Relaxed point defects in Al5PSi18C20N4 (P1)

Each is one defect in a periodic cell, named by the atoms that it adds and removes. Nearby atoms may have rearranged, and its site needn't be the most stable one. Unless it was free, the lattice is the bulk crystal's, which may come from another functional.

Si in place of one N atom (Al20C80N15P4Si73, charge +4, atomic moments summing to 0.5 μB), loosely relaxed in r2SCAN:
192
Lattice="0.0003 -12.3267 0.0004 10.6796 6.1631 -0.0032 -0.0042 -0.0006 15.1366" pbc="T T T"
C 2.656 -4.622 1.816
C 7.99 -4.64 1.8
C 2.662 1.538 1.821
C 7.998 1.53 1.812
C 0.004 -9.251 1.921
C 2.648 -7.7 1.905
C 5.335 -3.127 1.869
C 8 -1.553 1.885
C 2.668 -1.542 1.886
C 5.336 3.031 1.897
C 10.669 3.079 1.887
C 8.003 4.61 1.88
C 5.321 -6.197 2.001
C 10.67 -6.167 1.974
C 5.319 -0.018 1.99
C 10.656 -0.005 1.958
Si 4.45 -7.744 2.304
Si 9.774 -4.639 2.448
Si 1.79 -9.249 2.474
Si 7.105 -6.196 2.48
Si 1.727 -6.144 2.483
Si 4.435 -4.65 2.49
Si 1.759 -3.068 2.474
Si 7.105 -3.089 2.467
Si 4.463 -1.583 2.452
Si 9.782 -1.53 2.502
Si 1.757 -0.009 2.464
Si 7.094 -0.02 2.489
Si 4.428 1.499 2.524
Si 9.791 1.531 2.481
Si 7.121 3.073 2.468
Si 9.787 4.623 2.495
N 9.68 -4.608 4.234
N 7.109 -3.118 4.244
N 4.496 -1.692 4.238
N 7.108 3.049 4.247
N 1.905 -9.231 4.326
N 7.099 -6.183 4.266
N 1.719 -6.095 4.259
N 4.404 -4.675 4.278
N 1.772 -3.069 4.257
N 9.781 -1.553 4.288
N 1.807 0.042 4.293
N 7.12 0.002 4.271
N 4.345 1.483 4.346
N 9.743 1.561 4.262
N 9.771 4.619 4.284
Al 0.692 -10.816 4.886
Al 3.642 -0.244 4.868
Si 3.62 -8.54 4.954
Al 6.349 -7.745 5.022
Al 0.866 -7.641 5.005
Al 8.87 -6.18 4.991
Al 0.825 -4.573 4.989
Al 6.202 -4.637 4.989
Al 3.539 -3.132 5
Al 8.856 -3.057 4.991
Al 6.266 -1.571 4.972
Al 0.869 -1.543 4.995
Al 8.891 0.013 4.996
Al 6.194 1.528 4.991
Al 8.894 3.077 5
Al 3.395 -6.039 5.097
Al 2.85 -10.633 5.864
C 1 -10.731 6.868
C 3.578 -9.142 6.863
C 8.925 -6.126 6.945
C 6.234 -4.587 6.949
C 8.916 -3.045 6.947
C 6.242 -1.505 6.935
C 3.555 0.093 6.885
C 6.234 -7.669 6.965
C 0.881 -7.631 6.96
C 3.554 -6.096 7.026
C 0.889 -4.575 6.953
C 3.559 -3.032 6.955
C 0.895 -1.508 6.954
C 8.909 0.036 6.955
C 6.275 1.574 6.951
C 8.907 3.119 6.958
Si 9.786 -4.582 7.545
Si 1.73 -9.107 7.615
Si 4.485 -7.6 7.605
Si 1.759 -6.098 7.603
Si 7.138 -6.108 7.569
Si 4.47 -4.558 7.592
Si 1.782 -3.051 7.577
Si 7.128 -3.053 7.563
Si 4.479 -1.52 7.552
Si 9.776 -1.495 7.575
Si 1.765 -0.021 7.607
Si 7.148 0.016 7.57
Si 4.589 1.567 7.628
Si 9.792 1.572 7.573
Si 7.151 3.109 7.581
Si 9.793 4.651 7.575
C 9.824 -4.595 9.435
C 4.453 -1.495 9.447
C 1.796 -9.207 9.464
C 4.456 -7.677 9.474
C 1.778 -6.129 9.488
C 7.129 -6.139 9.464
C 4.459 -4.587 9.476
C 7.128 -3.051 9.457
C 1.784 -3.05 9.468
C 9.797 -1.51 9.471
C 1.789 0.032 9.469
C 7.126 0.025 9.468
C 4.459 1.582 9.467
C 9.796 1.567 9.466
C 7.126 3.114 9.468
C 9.8 4.651 9.469
Si 0.002 -12.304 10.099
Si 2.676 -10.756 10.075
Si 5.359 -9.208 10.098
Si 2.678 -7.66 10.1
Si 8.023 -7.678 10.089
Si -0.004 -6.133 10.108
Si 5.352 -6.125 10.099
Si 2.675 -4.588 10.084
Si 8.023 -4.592 10.059
Si 0.003 -3.06 10.089
Si 5.35 -3.051 10.08
Si 10.676 -3.05 10.084
Si 2.679 -1.522 10.088
Si 8.017 -1.519 10.089
Si 5.357 0.02 10.098
Si 8.02 1.565 10.075
C 8.022 -4.602 11.95
C 0.005 -12.306 12.004
C 2.675 -10.762 11.954
C 0.005 -9.232 11.978
C 5.342 -9.234 11.983
C 2.676 -7.688 11.992
C 8.017 -7.692 11.988
C -0.002 -6.143 12.015
C 5.343 -6.146 12.005
C 2.673 -4.599 11.967
C 0 -3.07 11.981
C 5.341 -3.064 11.975
C 2.678 -1.523 11.983
C 8.016 -1.528 11.988
C 5.341 0.019 12.001
C 8.012 1.559 11.96
Si 0.909 -10.763 12.599
Si 3.564 -9.239 12.58
Si 0.889 -7.698 12.614
Si 6.236 -7.703 12.613
Si 3.545 -6.132 12.593
Si 8.887 -6.139 12.589
Si 0.906 -4.598 12.604
Si 6.252 -4.6 12.585
Si 3.563 -3.075 12.583
Si 8.905 -3.076 12.583
Si 0.892 -1.541 12.611
Si 6.234 -1.539 12.617
Si 3.546 0.027 12.591
Si 8.882 0.024 12.597
Si 6.251 1.558 12.597
Si 8.904 3.083 12.583
C 0.985 -10.721 14.506
C 3.56 -9.295 14.527
C 0.89 -7.768 14.487
C 6.236 -7.778 14.486
C 3.444 -6.101 14.503
C 8.787 -6.11 14.493
C 0.981 -4.557 14.505
C 6.324 -4.568 14.493
C 3.559 -3.131 14.523
C 8.903 -3.137 14.531
C 0.896 -1.605 14.478
C 6.233 -1.611 14.486
C 3.445 0.061 14.496
C 8.78 0.056 14.496
C 6.325 1.591 14.501
C 8.9 3.027 14.523
P 2.651 -10.786 15.087
Si 0.032 -9.25 15.124
Si 2.619 -7.696 15.081
Si 7.971 -7.708 15.104
Al 5.338 -6.167 15.087
P 2.644 -4.612 15.092
P 7.99 -4.63 15.083
Si 0.027 -3.082 15.118
Si 5.366 -3.097 15.103
Si 2.622 -1.534 15.103
Si 7.963 -1.538 15.112
Al 0.001 0 15.11
Al 5.336 -0.002 15.121
Al 10.67 0.008 15.109
P 7.994 1.538 15.092
Si 5.37 3.059 15.09

Si in place of one Al atom (Al39C160N32P8Si145, charge +1), relaxed in r2SCAN:
384
Lattice="-10.68 12.3269 0.0025 0.0043 -6.1628 -15.1364 -16.0194 -6.163 0.0046" pbc="T T T"
Si -10.656 -3.082 -15.13
Si -10.666 0.004 -15.128
Si -10.655 3.083 -15.131
C -18.687 -4.621 -13.306
C -13.347 -4.622 -13.307
C -8.008 -4.62 -13.308
C -2.669 -4.621 -13.31
C -24.027 1.541 -13.304
C -18.686 1.542 -13.304
C -13.344 1.543 -13.307
C -8.008 1.54 -13.307
C -16.019 -9.244 -13.235
C -10.679 -9.244 -13.235
C -18.687 -7.701 -13.24
C -13.346 -7.703 -13.242
C -8.006 -7.702 -13.242
C -16.021 -6.164 -13.157
C -10.681 -6.162 -13.161
C -5.342 -6.164 -13.16
C -21.36 -3.082 -13.232
C -16.017 -3.08 -13.235
C -10.679 -3.08 -13.236
C -5.34 -3.08 -13.238
C -24.027 -1.54 -13.238
C -18.686 -1.539 -13.239
C -13.345 -1.538 -13.244
C -8.008 -1.541 -13.244
C -21.361 -0.001 -13.154
C -16.02 -0.001 -13.156
C -10.68 0 -13.239
C -5.342 -0.001 -13.159
C -16.017 3.081 -13.234
C -10.678 3.083 -13.236
C -13.347 4.626 -13.241
C -10.682 6.161 -13.16
Si -14.243 -9.234 -12.642
Si -16.903 -7.694 -12.617
Si -11.564 -7.695 -12.619
Si -19.594 -6.172 -12.63
Si -14.258 -6.176 -12.631
Si -8.917 -6.174 -12.634
Si -3.578 -6.169 -12.635
Si -16.89 -4.633 -12.628
Si -11.552 -4.637 -12.628
Si -6.209 -4.632 -12.63
Si -0.871 -4.631 -12.634
Si -19.582 -3.07 -12.64
Si -14.245 -3.075 -12.641
Si -8.902 -3.075 -12.64
Si -3.562 -3.069 -12.645
Si -22.243 -1.53 -12.615
Si -16.905 -1.532 -12.616
Si -11.572 -1.544 -12.625
Si -6.219 -1.532 -12.617
Si -24.937 -0.007 -12.63
Si -19.597 -0.009 -12.63
Si -14.261 -0.01 -12.631
Si -8.9 -0.011 -12.639
Si -22.23 1.532 -12.627
Si -16.891 1.531 -12.627
Si -11.556 1.546 -12.636
Si -6.205 1.532 -12.628
Si -19.583 3.093 -12.641
Si -14.246 3.098 -12.64
Si -8.901 3.098 -12.64
Si -16.904 4.633 -12.617
Si -11.566 4.638 -12.617
N -14.233 -9.252 -10.87
N -19.559 -6.154 -10.854
N -14.218 -6.153 -10.856
N -8.878 -6.155 -10.858
N -16.924 -4.611 -10.851
N -11.584 -4.609 -10.854
N -6.245 -4.613 -10.854
N -0.906 -4.613 -10.857
N -19.575 -3.09 -10.868
N -14.232 -3.087 -10.871
N -8.894 -3.09 -10.872
N -3.555 -3.089 -10.873
N -11.565 -1.539 -10.856
N -24.898 0.009 -10.854
N -19.559 0.009 -10.854
N -14.218 0.009 -10.858
N -8.893 0.008 -10.873
N -11.578 1.539 -10.869
N -22.265 1.553 -10.85
N -16.925 1.551 -10.851
N -6.248 1.551 -10.854
N -19.573 3.074 -10.869
N -14.232 3.072 -10.87
N -8.893 3.074 -10.872
N -14.219 6.172 -10.856
N -16.912 -7.714 -10.838
N -11.572 -7.712 -10.84
N -22.253 -1.551 -10.837
N -16.914 -1.551 -10.838
N -6.235 -1.551 -10.841
N -16.911 4.611 -10.838
N -11.572 4.61 -10.84
Al -15.125 -7.702 -10.135
Al -9.786 -7.703 -10.137
Al -17.79 -6.163 -10.12
Al -12.452 -6.163 -10.121
Al -7.111 -6.165 -10.123
Al -20.471 -4.623 -10.131
Al -15.132 -4.623 -10.133
Al -9.792 -4.627 -10.135
Al -4.452 -4.622 -10.136
Al -17.802 -3.081 -10.116
Al -12.46 -3.079 -10.122
Al -7.119 -3.084 -10.118
Al -1.781 -3.08 -10.122
Al -20.465 -1.539 -10.133
Al -15.128 -1.54 -10.134
Al -9.783 -1.544 -10.135
Al -4.444 -1.539 -10.136
Al -23.13 0.002 -10.12
Al -17.793 0 -10.119
Al -12.455 -0.001 -10.121
Al -7.113 -0.001 -10.125
Al -25.812 1.542 -10.133
Al -20.473 1.542 -10.133
Al -15.135 1.54 -10.133
Al -9.79 1.544 -10.134
Al -23.141 3.084 -10.117
Al -17.802 3.082 -10.117
Al -12.461 3.08 -10.123
Al -7.119 3.085 -10.118
Al -15.126 4.625 -10.134
Al -9.785 4.628 -10.137
Al -12.452 6.164 -10.123
C -15.126 -7.702 -8.172
C -17.797 -6.162 -8.16
C -12.457 -6.161 -8.161
C -15.127 -4.62 -8.17
C -9.787 -4.622 -8.173
C -4.447 -4.623 -8.173
C -17.8 -3.081 -8.157
C -12.458 -3.078 -8.164
C -7.119 -3.082 -8.161
C -1.779 -3.081 -8.163
C -20.467 -1.54 -8.169
C -15.127 -1.539 -8.172
C -9.786 -1.54 -8.176
C -4.447 -1.541 -8.174
C -23.137 0.001 -8.16
C -17.798 0.001 -8.16
C -12.457 0.001 -8.164
C -7.12 0 -8.167
C -20.468 1.542 -8.169
C -15.129 1.542 -8.171
C -9.788 1.541 -8.174
C -4.449 1.541 -8.173
C -23.139 3.083 -8.157
C -17.8 3.082 -8.158
C -12.458 3.079 -8.164
C -7.119 3.082 -8.161
C -20.467 4.623 -8.171
C -15.126 4.622 -8.172
C -9.786 4.622 -8.175
C -17.796 6.163 -8.161
C -12.457 6.163 -8.163
C -9.788 7.705 -8.174
Si -16.905 -7.702 -7.56
Si -14.238 -6.162 -7.563
Si -8.898 -6.164 -7.564
Si -16.906 -4.622 -7.56
Si -11.566 -4.622 -7.562
Si -6.226 -4.624 -7.563
Si -19.579 -3.08 -7.561
Si -14.239 -3.078 -7.564
Si -8.898 -3.081 -7.564
Si -3.558 -3.081 -7.567
Si -22.246 -1.538 -7.558
Si -16.907 -1.539 -7.558
Si -11.566 -1.539 -7.561
Si -6.226 -1.541 -7.563
Si -19.579 0.001 -7.56
Si -14.24 0.001 -7.562
Si -8.898 -0.001 -7.565
Si -3.558 0 -7.565
Si -22.246 1.541 -7.56
Si -16.908 1.541 -7.559
Si -11.566 1.54 -7.563
Si -6.227 1.54 -7.564
Si -24.918 3.085 -7.563
Si -19.579 3.084 -7.562
Si -14.239 3.083 -7.565
Si -8.898 3.084 -7.566
Si -22.246 4.625 -7.559
Si -16.906 4.623 -7.56
Si -11.566 4.623 -7.567
Si -14.238 6.163 -7.565
Si -8.897 6.164 -7.569
Si -11.566 7.704 -7.567
C -14.238 -6.162 -5.653
C -16.905 -4.623 -5.656
C -11.564 -4.621 -5.659
C -6.224 -4.625 -5.66
C -19.58 -3.079 -5.656
C -14.238 -3.077 -5.659
C -8.898 -3.079 -5.66
C -3.557 -3.082 -5.66
C -16.905 -1.538 -5.65
C -11.563 -1.537 -5.654
C -6.224 -1.541 -5.654
C -0.884 -1.54 -5.654
C -19.581 0.001 -5.65
C -14.238 0.002 -5.653
C -8.898 -0.001 -5.656
C -3.559 -0.002 -5.655
C -22.248 1.541 -5.653
C -16.906 1.541 -5.656
C -11.563 1.542 -5.658
C -6.225 1.539 -5.66
C -24.919 3.084 -5.655
C -19.58 3.085 -5.657
C -14.238 3.085 -5.658
C -8.899 3.085 -5.66
C -22.245 4.626 -5.65
C -16.905 4.624 -5.651
C -11.564 4.624 -5.657
C -6.227 4.625 -5.652
C -19.578 6.164 -5.653
C -14.237 6.162 -5.653
C -8.899 6.163 -5.658
C -11.564 7.703 -5.662
Si -18.686 -4.62 -5.056
Si -13.345 -4.617 -5.059
Si -8.006 -4.62 -5.06
Si -24.028 1.544 -5.057
Si -18.687 1.545 -5.056
Si -13.345 1.544 -5.059
Si -8.006 1.543 -5.062
Si -10.677 3.082 -5.05
Si -10.676 6.165 -5.052
Si -13.344 7.705 -5.061
Si -10.678 9.243 -5.052
Si -16.016 -6.161 -5.035
Si -10.677 -6.16 -5.036
Si -16.017 -3.082 -5.046
Si -10.677 -3.081 -5.047
Si -5.337 -3.085 -5.049
Si -18.686 -1.54 -5.043
Si -13.344 -1.539 -5.046
Si -8.004 -1.542 -5.047
Si -2.664 -1.542 -5.049
Si -21.358 0.003 -5.032
Si -16.018 0.003 -5.034
Si -10.676 0.003 -5.036
Si -5.337 0.001 -5.038
Si -21.359 3.082 -5.045
Si -16.018 3.081 -5.046
Si -5.339 3.08 -5.049
Si -24.024 4.624 -5.045
Si -18.686 4.622 -5.044
Si -13.343 4.622 -5.049
Si -8.007 4.623 -5.048
Si -16.017 6.164 -5.036
C -13.344 -4.616 -3.164
C -18.687 1.548 -3.162
C -13.345 1.547 -3.164
C -8.005 1.545 -3.167
C -2.666 1.545 -3.166
C -18.684 7.71 -3.163
C -13.34 7.705 -3.158
C -8.012 7.709 -3.158
C -16.016 -6.162 -3.114
C -16.018 -3.086 -3.143
C -10.677 -3.084 -3.145
C -5.336 -3.09 -3.145
C -18.684 -1.541 -3.135
C -13.341 -1.541 -3.138
C -8 -1.544 -3.138
C -2.663 -1.544 -3.139
C -21.359 0.005 -3.112
C -16.017 0.004 -3.116
C -10.675 0.006 -3.116
C -5.337 0.001 -3.119
C -21.362 3.079 -3.141
C -16.018 3.08 -3.142
C -10.677 3.083 -3.139
C -5.341 3.077 -3.145
C -24.023 4.622 -3.135
C -18.684 4.622 -3.136
C -13.339 4.624 -3.133
C -8.009 4.622 -3.129
C -21.357 6.168 -3.115
C -16.017 6.166 -3.116
C -10.676 6.167 -3.131
C -10.68 9.238 -3.142
Si -15.107 -4.612 -2.524
Si -9.768 -4.612 -2.524
Si -17.795 -3.09 -2.54
Si -12.453 -3.089 -2.541
Si -7.113 -3.093 -2.541
Si -20.466 -1.553 -2.51
Si -15.125 -1.552 -2.512
Si -9.783 -1.552 -2.512
Si -4.447 -1.554 -2.514
Si -17.814 0.015 -2.53
Si -12.472 0.013 -2.531
Si -7.133 0.012 -2.533
Si -1.794 0.014 -2.534
Si -4.43 1.549 -2.527
Si -20.449 1.553 -2.522
Si -15.11 1.55 -2.524
Si -9.766 1.552 -2.529
Si -23.137 3.075 -2.542
Si -17.796 3.075 -2.539
Si -12.456 3.07 -2.542
Si -7.116 3.07 -2.546
Si -25.804 4.611 -2.512
Si -20.468 4.612 -2.509
Si -15.126 4.612 -2.514
Si -9.794 4.622 -2.527
Si -23.152 6.179 -2.528
Si -17.815 6.176 -2.529
Si -12.461 6.174 -2.547
Si -7.131 6.177 -2.533
Si -15.107 7.709 -2.527
Si -9.779 7.708 -2.541
Si -12.457 9.239 -2.543
C -15.03 -4.565 -0.619
C -17.794 -3.133 -0.598
C -12.452 -3.135 -0.599
C -15.117 -1.609 -0.644
C -9.775 -1.602 -0.644
C -4.438 -1.611 -0.645
C -17.908 0.058 -0.626
C -12.568 0.056 -0.628
C -7.231 0.062 -0.629
C -1.891 0.057 -0.63
C -20.37 1.606 -0.618
C -15.029 1.606 -0.619
C -9.689 1.631 -0.623
C -4.356 1.605 -0.622
C -23.152 3.02 -0.597
C -17.789 3.033 -0.597
C -12.452 3.027 -0.599
C -7.128 3.038 -0.601
C -20.464 4.554 -0.641
C -15.1 4.566 -0.645
C -9.826 4.63 -0.615
C -4.438 4.557 -0.647
C -23.25 6.217 -0.624
C -17.908 6.218 -0.625
C -12.476 6.22 -0.602
C -7.23 6.217 -0.626
C -9.739 7.7 -0.593
C -20.368 7.77 -0.617
C -15.009 7.751 -0.621
C -17.786 9.189 -0.597
C -12.453 9.197 -0.597
C -9.776 10.698 -0.647
P -13.362 -4.623 -0.025
Si -15.986 -3.087 -0.001
Si -10.645 -3.082 -0.001
Si -18.727 -1.537 -0.007
Si -13.389 -1.54 -0.009
Si -8.047 -1.538 -0.009
Al -21.346 0.002 -0.001
Al -16.015 -0.001 -0.005
Al -10.675 0.007 -0.008
Al -5.337 0 -0.007
P -18.699 1.543 -0.024
P -13.365 1.536 -0.025
P -8.023 1.544 -0.024
P -2.685 1.544 -0.029
Si -21.329 3.075 0.003
Si -15.981 3.083 0
Si -5.307 3.083 -0.003
Si -24.07 4.626 -0.003
Si -18.732 4.625 -0.006
Si -13.38 4.611 -0.004
Si -8.042 4.632 -0.002
Al -26.696 6.159 -0.004
Al -21.355 6.166 -0.002
Al -16.017 6.161 -0.002
P -18.701 7.704 -0.023
P -13.351 7.721 -0.016
P -8.016 7.693 -0.015
Si -15.979 9.236 0.001
Si -13.394 10.797 -0.007
